Relaxed structures from a DFT study of Al on Si's site in Si2N2O (Cmc21)

They can include metastable forms and reference structures, such as a clean host or a free molecule. Learned potentials proposed many of the starting structures, and made any amorphous part.

A periodic cell (1 Al, 64 N, 32 O and 63 Si atoms, charge +1, net moment 2 μB), relaxed in DD-r2SCAN (31.1% exact exchange):
160
Lattice="-4.4162 -8.2106 -9.6588 4.4162 8.2106 -9.6588 13.2486 2.7369 0" pbc="T T T"
N 6.354 2.061 -17.651
N 11.313 2.066 -17.652
N 1.929 -0.673 -17.648
O 8.834 1.134 -17.151
O 13.249 3.884 -17.141
Si 1.561 0.837 -16.895
Si 7.272 0.822 -16.909
Si 10.396 0.831 -16.899
Si 11.686 3.567 -16.903
N 2.483 -2.053 -15.228
N 1.94 0.681 -15.234
N 6.905 0.67 -15.247
N 10.768 0.679 -15.238
N 2.49 3.412 -15.233
N 6.353 3.414 -15.236
N 11.318 3.417 -15.238
O 8.836 4.341 -14.753
O 8.84 -1.152 -14.749
O 0.004 -1.14 -14.745
O 4.425 1.598 -14.71
Si 1.558 -0.814 -14.479
Si 7.277 -0.839 -14.509
Si 10.398 -0.825 -14.491
Si 2.86 1.913 -14.478
Si 5.992 1.902 -14.5
Si 11.691 1.913 -14.492
Si 10.396 4.649 -14.493
Si 7.28 4.662 -14.519
N 6.904 -0.694 -12.853
N 2.497 -3.404 -12.799
N 6.338 -3.417 -12.826
N 1.924 -0.673 -12.818
N 10.777 -0.689 -12.829
N 2.488 2.058 -12.813
N 6.373 2.053 -12.825
N 11.335 2.051 -12.825
N 6.907 4.812 -12.849
N 10.744 4.791 -12.824
N 15.202 7.535 -12.824
O 8.859 1.14 -12.414
O 13.232 3.902 -12.368
O 0.014 -4.333 -12.333
O 4.417 -1.577 -12.307
O 8.825 6.623 -12.302
Si 5.99 3.57 -12.165
O 4.426 3.88 -12.216
Si -1.544 -4.652 -12.078
Si 1.571 -4.643 -12.061
Si 2.856 -1.895 -12.056
Si 5.979 -1.911 -12.078
Si 1.534 0.829 -12.078
Si 7.318 0.79 -12.108
Si 10.404 0.815 -12.092
Si 2.838 3.554 -12.051
Si 11.683 3.559 -12.088
Si 7.263 6.317 -12.086
Si 10.387 6.292 -12.069
N 7.036 0.629 -10.456
N -1.897 -4.79 -10.411
N 1.931 -4.79 -10.399
N 6.897 -4.793 -10.409
N 6.357 -2.061 -10.415
N 2.478 -2.046 -10.397
N 1.82 0.681 -10.404
N 10.722 0.673 -10.415
N 2.437 3.414 -10.404
N 11.32 3.406 -10.421
N 6.408 3.455 -10.446
N 10.753 6.147 -10.406
N 6.887 6.172 -10.409
N 11.314 8.89 -10.405
N 15.177 8.892 -10.407
O 0.005 -6.63 -9.893
O 4.414 -3.867 -9.901
O -0.031 -1.203 -9.894
O 4.286 1.54 -9.891
O 8.83 4.31 -9.907
O 4.411 7.07 -9.896
O 13.233 7.075 -9.888
O 8.866 -1.248 -9.835
Si -1.552 -6.293 -9.657
Si 1.564 -6.295 -9.654
Si 2.853 -3.552 -9.654
Si 5.977 -3.558 -9.662
Si 7.317 -0.852 -9.676
Si 1.52 -0.833 -9.657
Si 10.412 -0.841 -9.656
Al 5.916 1.778 -9.703
Si 2.759 1.899 -9.657
Si 11.666 1.897 -9.668
Si 10.414 4.641 -9.665
Si 5.961 7.416 -9.652
Si 11.674 7.388 -9.656
Si 14.793 7.397 -9.654
Si 16.093 10.129 -9.657
Si 7.319 4.734 -9.634
N -1.93 -6.149 -7.993
N 2.487 -3.411 -7.99
N 6.349 -3.406 -7.996
N 1.908 -0.676 -7.995
N 6.881 -0.661 -8.004
N 10.785 -0.675 -7.992
N 2.417 2.065 -7.991
N 11.301 2.062 -8.005
N 6.885 4.799 -7.988
N 10.751 4.787 -8.001
N 11.303 7.531 -7.996
N 15.191 7.544 -7.995
N 6.415 2.085 -7.913
O 0.007 -4.335 -7.479
O 4.409 -1.577 -7.484
O 8.844 1.152 -7.492
O 4.408 3.796 -7.509
O 13.223 3.872 -7.471
O 8.826 6.598 -7.501
Si 2.844 -1.901 -7.252
Si 10.394 6.291 -7.251
Si -1.552 -4.652 -7.238
Si 1.569 -4.649 -7.245
Si 5.965 -1.914 -7.244
Si 1.532 0.819 -7.235
Si 7.334 0.756 -7.182
Si 10.421 0.819 -7.244
Si 2.817 3.547 -7.248
Si 5.954 3.631 -7.169
Si 11.666 3.554 -7.242
Si 7.271 6.326 -7.221
N 6.351 -2.055 -5.581
N 2.479 -2.048 -5.586
N 1.928 0.681 -5.577
N 6.906 0.675 -5.551
N 10.765 0.675 -5.579
N 2.494 3.416 -5.579
N 11.296 3.406 -5.581
N 10.762 6.141 -5.592
N 6.329 3.443 -5.534
O -0.006 -1.14 -5.073
O 8.835 -1.136 -5.064
O 4.424 1.593 -5.085
O 8.825 4.333 -5.076
Si 1.554 -0.819 -4.832
Si 7.273 -0.841 -4.803
Si 10.404 -0.827 -4.825
Si 2.856 1.912 -4.831
Si 5.976 1.918 -4.802
Si 11.681 1.913 -4.825
Si 10.39 4.646 -4.829
Si 7.279 4.67 -4.795
N 1.918 -0.673 -3.164
N 6.896 -0.684 -3.15
N 2.496 2.055 -3.166
N 6.358 2.061 -3.151
N 11.316 2.06 -3.162
O 8.835 1.126 -2.661
O 13.244 3.889 -2.657
Si 1.556 0.836 -2.416
Si 7.275 0.821 -2.404
Si 10.4 0.824 -2.413
Si 11.682 3.565 -2.414
N 1.928 0.691 -0.75

A periodic cell (1 Al, 64 N, 32 O and 63 Si atoms, net moment 1 μB), relaxed in DD-r2SCAN (31.1% exact exchange):
160
Lattice="-4.4162 -8.2106 -9.6588 4.4162 8.2106 -9.6588 13.2486 2.7369 0" pbc="T T T"
N 6.35 2.059 -17.653
N 11.307 2.06 -17.655
N 1.916 -0.678 -17.648
O 8.828 1.131 -17.162
O 13.238 3.875 -17.124
Si 1.555 0.822 -16.892
Si 7.265 0.819 -16.91
Si 10.385 0.813 -16.929
Si 11.669 3.57 -16.912
N 10.762 0.666 -15.262
N 2.456 -2.064 -15.238
N 1.934 0.676 -15.229
N 6.919 0.685 -15.239
N 2.487 3.407 -15.232
N 6.339 3.424 -15.24
N 11.287 3.419 -15.245
O 4.433 1.581 -14.781
O 8.815 4.342 -14.815
O 8.838 -1.142 -14.719
O -0.009 -1.145 -14.639
Si 11.676 1.913 -14.563
Si 1.575 -0.818 -14.464
Si 7.274 -0.819 -14.489
Si 10.401 -0.835 -14.495
Si 2.881 1.908 -14.49
Si 5.984 1.919 -14.501
Si 7.268 4.661 -14.503
Si 10.363 4.683 -14.503
N 11.26 2.024 -12.855
N 10.656 4.845 -12.863
N 2.488 -3.419 -12.82
N 6.355 -3.416 -12.824
N 1.989 -0.681 -12.822
N 6.911 -0.672 -12.823
N 10.774 -0.693 -12.821
N 2.599 2.051 -12.815
N 6.343 2.069 -12.833
N 6.935 4.802 -12.829
N 15.187 7.518 -12.815
O 13.374 3.907 -12.415
O 0.003 -4.336 -12.313
O 4.436 -1.607 -12.305
O 8.832 1.161 -12.329
O 4.444 3.938 -12.301
O 8.798 6.715 -12.269
Si -1.551 -4.672 -12.065
Si 1.57 -4.654 -12.071
Si 2.876 -1.923 -12.066
Si 5.996 -1.916 -12.074
Si 1.633 0.834 -12.086
Si 7.255 0.834 -12.08
Si 2.892 3.566 -12.071
Si 5.998 3.578 -12.076
Si 7.256 6.313 -12.069
Si 10.35 6.314 -12.078
Si 10.35 0.755 -12.031
Al 11.754 3.696 -12.022
N -1.93 -4.806 -10.404
N 1.934 -4.8 -10.407
N 6.89 -4.799 -10.412
N 2.486 -2.063 -10.408
N 6.366 -2.059 -10.413
N 1.96 0.671 -10.41
N 6.908 0.684 -10.417
N 10.781 0.668 -10.398
N 2.497 3.41 -10.411
N 6.364 3.414 -10.414
N 6.872 6.148 -10.409
N 10.76 6.144 -10.413
N 11.317 8.884 -10.409
N 15.176 8.882 -10.408
N 11.324 3.418 -10.3
O 0 -6.62 -9.893
O 4.414 -3.872 -9.904
O 0 -1.155 -9.906
O 8.843 -1.129 -9.908
O 4.429 1.6 -9.889
O 8.824 4.353 -9.887
O 4.404 7.075 -9.897
O 13.246 7.06 -9.894
Si -1.562 -6.31 -9.651
Si 1.565 -6.303 -9.658
Si 2.851 -3.562 -9.657
Si 5.976 -3.558 -9.667
Si 1.561 -0.824 -9.666
Si 7.277 -0.818 -9.665
Si 2.864 1.908 -9.656
Si 5.99 1.92 -9.658
Si 7.266 4.657 -9.655
Si 5.966 7.386 -9.654
Si 11.679 7.375 -9.662
Si 14.81 7.373 -9.667
Si 16.091 10.122 -9.663
Si 10.406 -0.836 -9.641
Si 11.692 1.929 -9.626
Si 10.392 4.644 -9.633
N -1.94 -6.159 -7.989
N 2.478 -3.414 -7.995
N 6.344 -3.407 -8.005
N 1.92 -0.676 -7.998
N 6.898 -0.669 -8.008
N 10.762 -0.69 -7.981
N 11.336 2.033 -7.954
N 2.481 2.055 -7.994
N 6.363 2.065 -7.996
N 6.892 4.801 -7.991
N 10.737 4.799 -7.96
N 11.305 7.529 -7.995
N 15.185 7.523 -8.002
O -0.004 -4.341 -7.491
O 4.407 -1.588 -7.502
O 8.839 1.133 -7.486
O 4.418 3.871 -7.483
O 13.238 3.89 -7.475
O 8.818 6.634 -7.462
Si 5.971 -1.9 -7.262
Si -1.562 -4.66 -7.236
Si 1.559 -4.649 -7.247
Si 2.845 -1.907 -7.25
Si 1.55 0.824 -7.246
Si 7.276 0.826 -7.244
Si 10.398 0.812 -7.225
Si 2.856 3.553 -7.248
Si 5.982 3.561 -7.242
Si 11.675 3.56 -7.236
Si 7.257 6.301 -7.238
Si 10.38 6.303 -7.231
N 2.472 -2.048 -5.586
N 6.348 -2.044 -5.609
N 1.926 0.68 -5.581
N 6.905 0.679 -5.582
N 10.754 0.667 -5.561
N 2.491 3.411 -5.579
N 6.349 3.413 -5.577
N 11.306 3.414 -5.57
N 10.763 6.162 -5.568
O 8.829 -1.152 -5.06
O -0.012 -1.14 -5.083
O 4.419 1.591 -5.068
O 8.828 4.349 -5.07
Si 1.546 -0.821 -4.833
Si 7.266 -0.827 -4.829
Si 10.391 -0.838 -4.817
Si 2.856 1.904 -4.83
Si 5.983 1.909 -4.828
Si 11.676 1.91 -4.827
Si 7.264 4.651 -4.827
Si 10.393 4.654 -4.827
N 1.899 -0.682 -3.166
N 6.883 -0.672 -3.169
N 2.485 2.049 -3.164
N 6.353 2.059 -3.165
N 11.316 2.052 -3.16
O 8.833 1.129 -2.659
O 13.243 3.89 -2.646
Si 1.553 0.819 -2.412
Si 7.269 0.818 -2.416
Si 10.394 0.813 -2.415
Si 11.683 3.556 -2.415
N 1.929 0.674 -0.749

A periodic cell (1 Al, 64 N, 32 O and 63 Si atoms, charge -1), relaxed in DD-r2SCAN (31.1% exact exchange):
160
Lattice="-4.4162 -8.2106 -9.6588 4.4162 8.2106 -9.6588 13.2486 2.7369 0" pbc="T T T"
N 1.924 -0.677 -17.65
N 6.359 2.062 -17.652
N 11.31 2.061 -17.656
O 8.839 1.13 -17.157
O 13.244 3.876 -17.131
Si 1.558 0.824 -16.893
Si 7.278 0.821 -16.907
Si 10.402 0.815 -16.905
Si 11.677 3.559 -16.889
N 10.777 0.659 -15.253
N 2.474 -2.057 -15.235
N 1.953 0.682 -15.236
N 6.921 0.685 -15.239
N 2.491 3.411 -15.235
N 6.346 3.425 -15.238
N 11.294 3.414 -15.237
O 0.002 -1.12 -14.77
O 4.443 1.592 -14.777
O 8.82 4.35 -14.818
O 8.832 -1.151 -14.737
Si 1.554 -0.814 -14.484
Si 7.275 -0.821 -14.488
Si 10.395 -0.829 -14.486
Si 2.888 1.91 -14.49
Si 5.995 1.919 -14.495
Si 11.679 1.908 -14.476
Si 7.278 4.661 -14.501
Si 10.376 4.666 -14.489
N 10.66 4.854 -12.855
N 2.475 -3.413 -12.822
N 6.349 -3.415 -12.825
N 1.951 -0.674 -12.829
N 6.896 -0.675 -12.826
N 10.738 -0.715 -12.817
N 2.605 2.05 -12.816
N 11.333 1.987 -12.846
N 6.355 2.065 -12.828
N 6.94 4.802 -12.828
N 15.196 7.521 -12.819
O 13.359 3.989 -12.388
O -0.007 -4.345 -12.312
O 4.418 -1.605 -12.311
O 8.837 1.123 -12.304
O 4.451 3.934 -12.297
O 8.804 6.723 -12.262
Si -1.572 -4.662 -12.072
Si 1.558 -4.649 -12.072
Si 2.852 -1.909 -12.075
Si 5.981 -1.912 -12.075
Si 7.279 0.826 -12.074
Si 10.416 0.819 -12.08
Si 1.6 0.85 -12.09
Si 2.895 3.563 -12.072
Si 6.008 3.573 -12.075
Al 11.727 3.601 -12.075
Si 7.265 6.314 -12.067
Si 10.362 6.309 -12.079
N -1.936 -4.806 -10.406
N 1.93 -4.795 -10.408
N 6.887 -4.798 -10.414
N 2.483 -2.058 -10.411
N 6.352 -2.06 -10.413
N 1.959 0.671 -10.415
N 6.899 0.677 -10.413
N 10.771 0.671 -10.402
N 2.496 3.413 -10.413
N 6.371 3.413 -10.411
N 6.872 6.147 -10.409
N 10.758 6.158 -10.408
N 11.321 8.893 -10.408
N 15.184 8.884 -10.411
N 11.332 3.42 -10.308
O 0.002 -6.617 -9.888
O 4.412 -3.874 -9.897
O 0.001 -1.16 -9.881
O 8.833 -1.148 -9.893
O 4.428 1.607 -9.887
O 8.831 4.361 -9.883
O 4.407 7.081 -9.898
O 13.25 7.073 -9.893
Si -1.564 -6.303 -9.655
Si 1.566 -6.298 -9.657
Si 2.848 -3.556 -9.66
Si 5.976 -3.559 -9.66
Si 1.557 -0.819 -9.666
Si 7.272 -0.823 -9.662
Si 10.398 -0.822 -9.658
Si 2.859 1.909 -9.66
Si 5.991 1.917 -9.659
Si 7.274 4.657 -9.654
Si 5.97 7.386 -9.654
Si 11.68 7.38 -9.663
Si 14.814 7.379 -9.664
Si 16.092 10.126 -9.657
Si 11.683 1.924 -9.644
Si 10.409 4.643 -9.648
N -1.938 -6.158 -7.993
N 2.474 -3.41 -7.997
N 6.353 -3.413 -8.002
N 1.931 -0.673 -7.998
N 6.892 -0.672 -8.004
N 10.761 -0.69 -7.988
N 11.333 2.035 -7.96
N 2.48 2.057 -7.996
N 6.363 2.063 -7.995
N 6.893 4.801 -7.99
N 10.745 4.801 -7.967
N 11.31 7.534 -7.994
N 15.191 7.527 -8.003
O -0.002 -4.344 -7.488
O 4.411 -1.598 -7.498
O 8.837 1.129 -7.481
O 4.418 3.866 -7.482
O 13.241 3.885 -7.47
O 8.823 6.631 -7.472
Si 5.977 -1.911 -7.254
Si -1.565 -4.657 -7.242
Si 1.562 -4.649 -7.244
Si 2.848 -1.907 -7.249
Si 1.555 0.824 -7.246
Si 7.273 0.821 -7.243
Si 10.4 0.812 -7.234
Si 2.853 3.555 -7.244
Si 5.982 3.561 -7.242
Si 11.675 3.557 -7.245
Si 7.262 6.302 -7.237
Si 10.386 6.302 -7.237
N 2.471 -2.05 -5.586
N 6.352 -2.049 -5.603
N 1.931 0.677 -5.581
N 6.904 0.679 -5.58
N 10.757 0.669 -5.566
N 2.482 3.405 -5.58
N 6.35 3.415 -5.578
N 11.306 3.416 -5.574
N 10.756 6.162 -5.571
O -0.012 -1.137 -5.082
O 8.832 -1.145 -5.058
O 4.42 1.594 -5.068
O 8.826 4.34 -5.063
Si 1.549 -0.822 -4.833
Si 7.264 -0.83 -4.825
Si 10.395 -0.836 -4.82
Si 2.855 1.907 -4.829
Si 5.984 1.911 -4.828
Si 11.675 1.913 -4.832
Si 7.263 4.656 -4.827
Si 10.391 4.655 -4.83
N 1.899 -0.687 -3.165
N 6.885 -0.663 -3.167
N 2.488 2.041 -3.164
N 6.356 2.066 -3.165
N 11.316 2.055 -3.164
O 8.837 1.133 -2.656
O 13.243 3.886 -2.645
Si 1.556 0.818 -2.413
Si 7.27 0.823 -2.415
Si 10.4 0.814 -2.415
Si 11.68 3.559 -2.416
N 1.934 0.673 -0.75

The perfect supercell (64 N, 32 O and 64 Si atoms), relaxed in r2SCAN:
160
Lattice="-4.4423 -8.2515 -9.7119 4.4423 8.2515 -9.7119 13.327 2.7505 0" pbc="T T T"
N 1.938 -0.683 -17.748
N 6.381 2.068 -17.748
N 11.388 2.067 -17.748
O 8.884 1.162 -17.245
O 13.326 3.912 -17.245
Si 1.57 0.829 -16.994
Si 7.314 0.829 -16.994
Si 10.455 0.829 -16.994
Si 11.756 3.58 -16.994
N 2.503 -2.067 -15.32
N 1.938 0.683 -15.32
N 6.945 0.683 -15.32
N 10.823 0.683 -15.32
N 2.503 3.434 -15.32
N 6.38 3.434 -15.32
N 11.388 3.433 -15.32
O -0.001 -1.161 -14.817
O 8.884 -1.161 -14.817
O 4.442 1.589 -14.817
O 8.884 4.34 -14.817
Si 1.57 -0.829 -14.567
Si 7.314 -0.829 -14.567
Si 10.454 -0.829 -14.567
Si 2.871 1.921 -14.567
Si 6.012 1.921 -14.567
Si 11.756 1.921 -14.567
Si 7.314 4.672 -14.567
Si 10.454 4.672 -14.567
N 2.503 -3.433 -12.892
N 6.38 -3.433 -12.892
N 1.938 -0.683 -12.892
N 6.945 -0.683 -12.892
N 10.823 -0.683 -12.892
N 2.503 2.068 -12.892
N 6.38 2.068 -12.892
N 11.388 2.068 -12.892
N 6.945 4.818 -12.892
N 10.823 4.818 -12.892
N 15.265 7.569 -12.892
O -0.001 -4.339 -12.389
O 4.442 -1.589 -12.389
O 8.884 1.161 -12.389
O 4.442 3.912 -12.389
O 13.326 3.912 -12.389
O 8.884 6.662 -12.389
Si -1.571 -4.672 -12.139
Si 1.57 -4.672 -12.139
Si 2.871 -1.921 -12.139
Si 6.012 -1.921 -12.139
Si 1.57 0.829 -12.139
Si 7.314 0.829 -12.139
Si 10.455 0.829 -12.139
Si 2.871 3.58 -12.139
Si 6.012 3.58 -12.139
Si 11.756 3.58 -12.139
Si 7.314 6.33 -12.139
Si 10.454 6.33 -12.139
N -1.939 -4.818 -10.464
N 1.938 -4.818 -10.464
N 6.945 -4.818 -10.464
N 2.503 -2.067 -10.464
N 6.38 -2.067 -10.464
N 1.938 0.683 -10.464
N 6.945 0.683 -10.464
N 10.823 0.683 -10.464
N 2.503 3.434 -10.464
N 6.38 3.434 -10.464
N 11.388 3.434 -10.464
N 6.945 6.184 -10.464
N 10.823 6.184 -10.464
N 11.388 8.935 -10.464
N 15.265 8.934 -10.464
O -0.001 -6.662 -9.961
O 4.442 -3.912 -9.961
O -0.001 -1.161 -9.961
O 8.884 -1.161 -9.961
O 4.442 1.589 -9.961
O 8.884 4.34 -9.961
O 4.442 7.09 -9.961
O 13.326 7.09 -9.961
Si -1.571 -6.33 -9.711
Si 1.57 -6.33 -9.711
Si 2.871 -3.58 -9.711
Si 6.012 -3.58 -9.711
Si 1.57 -0.829 -9.711
Si 7.314 -0.829 -9.711
Si 10.454 -0.829 -9.711
Si 2.871 1.921 -9.711
Si 6.012 1.921 -9.711
Si 11.756 1.921 -9.711
Si 7.314 4.672 -9.711
Si 10.455 4.672 -9.711
Si 6.012 7.422 -9.711
Si 11.756 7.422 -9.711
Si 14.897 7.422 -9.711
Si 16.198 10.173 -9.711
N -1.939 -6.184 -8.036
N 2.503 -3.433 -8.036
N 6.38 -3.433 -8.036
N 1.938 -0.683 -8.036
N 6.945 -0.683 -8.036
N 10.823 -0.683 -8.036
N 2.503 2.068 -8.036
N 6.38 2.068 -8.036
N 11.388 2.068 -8.036
N 6.945 4.818 -8.036
N 10.823 4.818 -8.036
N 11.388 7.569 -8.036
N 15.265 7.569 -8.036
O -0.001 -4.34 -7.533
O 4.442 -1.589 -7.533
O 8.884 1.162 -7.533
O 4.442 3.912 -7.533
O 13.326 3.912 -7.533
O 8.884 6.663 -7.533
Si -1.571 -4.672 -7.283
Si 1.57 -4.672 -7.283
Si 2.871 -1.921 -7.283
Si 6.012 -1.921 -7.283
Si 1.57 0.829 -7.283
Si 7.314 0.829 -7.283
Si 10.454 0.829 -7.283
Si 2.871 3.58 -7.283
Si 6.012 3.58 -7.283
Si 11.756 3.58 -7.283
Si 7.314 6.33 -7.283
Si 10.454 6.33 -7.283
N 2.503 -2.067 -5.608
N 6.38 -2.067 -5.608
N 1.938 0.683 -5.608
N 6.945 0.683 -5.608
N 10.823 0.683 -5.608
N 2.503 3.434 -5.608
N 6.38 3.434 -5.608
N 11.388 3.434 -5.608
N 10.823 6.184 -5.608
O -0.001 -1.161 -5.105
O 8.884 -1.161 -5.105
O 4.442 1.589 -5.105
O 8.884 4.34 -5.105
Si 1.57 -0.829 -4.855
Si 7.314 -0.829 -4.855
Si 10.454 -0.829 -4.855
Si 2.871 1.921 -4.855
Si 6.012 1.921 -4.855
Si 11.756 1.921 -4.855
Si 7.314 4.672 -4.855
Si 10.454 4.672 -4.855
N 1.938 -0.683 -3.18
N 6.945 -0.683 -3.18
N 2.503 2.068 -3.18
N 6.38 2.068 -3.18
N 11.388 2.068 -3.18
O 8.884 1.161 -2.677
O 13.326 3.912 -2.677
Si 1.57 0.829 -2.427
Si 7.314 0.829 -2.427
Si 10.455 0.829 -2.427
Si 11.756 3.58 -2.427
N 1.938 0.683 -0.752

A periodic cell (1 Al, 64 N, 32 O and 63 Si atoms, charge -1), relaxed in r2SCAN:
160
Lattice="-4.4423 -8.2515 -9.7119 4.4423 8.2515 -9.7119 13.327 2.7505 0" pbc="T T T"
N 1.928 -0.682 -17.744
N 6.389 2.07 -17.747
N 11.384 2.069 -17.749
O 8.891 1.153 -17.26
O 13.322 3.913 -17.233
Si 1.565 0.83 -16.984
Si 7.323 0.826 -16.998
Si 10.462 0.821 -16.997
Si 11.748 3.579 -16.981
N 2.497 -2.065 -15.316
N 1.957 0.688 -15.317
N 6.969 0.69 -15.319
N 10.832 0.665 -15.334
N 2.513 3.43 -15.316
N 6.376 3.444 -15.319
N 11.368 3.433 -15.317
O 0.001 -1.142 -14.86
O 4.469 1.582 -14.867
O 8.872 4.353 -14.907
O 8.884 -1.174 -14.827
Si 1.561 -0.819 -14.562
Si 7.319 -0.827 -14.566
Si 10.455 -0.835 -14.565
Si 2.907 1.918 -14.569
Si 6.028 1.927 -14.573
Si 11.75 1.916 -14.553
Si 7.323 4.682 -14.58
Si 10.435 4.688 -14.566
N 2.497 -3.431 -12.89
N 6.379 -3.434 -12.892
N 1.954 -0.679 -12.896
N 6.945 -0.68 -12.893
N 10.794 -0.72 -12.885
N 11.409 1.996 -12.912
N 2.628 2.057 -12.884
N 6.386 2.073 -12.895
N 6.988 4.824 -12.895
N 10.717 4.874 -12.922
N 15.278 7.557 -12.886
O 13.438 4.027 -12.463
O -0.007 -4.349 -12.389
O 4.445 -1.595 -12.388
O 8.89 1.147 -12.381
O 4.477 3.971 -12.373
O 8.857 6.773 -12.339
Si 1.606 0.857 -12.156
Si -1.58 -4.683 -12.138
Si 1.565 -4.67 -12.138
Si 2.87 -1.916 -12.14
Si 6.014 -1.92 -12.14
Si 7.324 0.832 -12.14
Si 10.477 0.826 -12.146
Si 2.914 3.582 -12.138
Si 6.041 3.593 -12.14
Al 11.799 3.621 -12.14
Si 7.311 6.347 -12.132
Si 10.422 6.341 -12.145
N -1.94 -4.827 -10.46
N 1.934 -4.817 -10.463
N 6.936 -4.82 -10.467
N 2.505 -2.066 -10.465
N 6.382 -2.068 -10.466
N 1.963 0.677 -10.469
N 6.948 0.682 -10.467
N 10.827 0.677 -10.457
N 2.519 3.432 -10.467
N 6.4 3.432 -10.465
N 6.922 6.179 -10.463
N 10.814 6.189 -10.462
N 11.395 8.939 -10.462
N 15.267 8.93 -10.465
N 11.409 3.44 -10.363
O 0.001 -6.667 -9.951
O 4.438 -3.911 -9.961
O 8.886 -1.171 -9.956
O 4.433 7.098 -9.961
O 13.328 7.09 -9.956
O 0.001 -1.183 -9.944
O 4.454 1.597 -9.95
O 8.884 4.363 -9.946
Si -1.571 -6.335 -9.707
Si 1.573 -6.332 -9.709
Si 2.867 -3.575 -9.712
Si 6.01 -3.579 -9.711
Si 1.564 -0.825 -9.718
Si 7.318 -0.828 -9.714
Si 10.458 -0.827 -9.711
Si 2.878 1.916 -9.711
Si 6.025 1.925 -9.711
Si 11.754 1.933 -9.696
Si 7.32 4.678 -9.706
Si 10.469 4.664 -9.7
Si 6.004 7.421 -9.706
Si 11.751 7.415 -9.715
Si 14.9 7.414 -9.716
Si 16.19 10.174 -9.709
N -1.942 -6.19 -8.034
N 2.496 -3.429 -8.038
N 6.383 -3.432 -8.042
N 1.935 -0.678 -8.039
N 6.941 -0.677 -8.045
N 10.818 -0.695 -8.029
N 11.408 2.043 -8
N 2.502 2.065 -8.037
N 6.393 2.072 -8.036
N 6.942 4.823 -8.031
N 10.801 4.823 -8.008
N 11.385 7.569 -8.035
N 15.272 7.562 -8.043
O -0.002 -4.348 -7.538
O 4.438 -1.588 -7.548
O 8.889 1.153 -7.531
O 4.444 3.904 -7.532
O 13.32 3.922 -7.519
O 8.875 6.682 -7.522
Si -1.573 -4.678 -7.281
Si 1.57 -4.671 -7.283
Si 2.867 -1.915 -7.288
Si 6.011 -1.918 -7.292
Si 1.562 0.83 -7.284
Si 7.319 0.828 -7.282
Si 10.459 0.818 -7.272
Si 2.872 3.575 -7.282
Si 6.016 3.58 -7.281
Si 11.746 3.577 -7.283
Si 7.308 6.335 -7.276
Si 10.445 6.335 -7.276
N 2.494 -2.058 -5.613
N 6.381 -2.057 -5.63
N 1.935 0.682 -5.608
N 6.953 0.685 -5.608
N 10.812 0.674 -5.594
N 2.504 3.424 -5.608
N 6.38 3.434 -5.606
N 11.381 3.435 -5.601
N 10.812 6.195 -5.598
O -0.012 -1.161 -5.118
O 8.884 -1.168 -5.095
O 4.446 1.584 -5.105
O 8.879 4.344 -5.099
Si 1.556 -0.828 -4.858
Si 7.309 -0.836 -4.851
Si 2.874 1.914 -4.854
Si 6.017 1.919 -4.853
Si 11.746 1.92 -4.856
Si 7.307 4.677 -4.852
Si 10.45 4.677 -4.855
Si 10.454 -0.842 -4.845
N 1.903 -0.692 -3.179
N 6.934 -0.669 -3.182
N 2.51 2.049 -3.178
N 6.386 2.074 -3.179
N 11.39 2.063 -3.178
O 8.89 1.155 -2.679
O 13.321 3.922 -2.669
Si 1.563 0.824 -2.426
Si 7.315 0.829 -2.428
Si 10.459 0.819 -2.427
Si 11.752 3.578 -2.428
N 1.937 0.678 -0.751
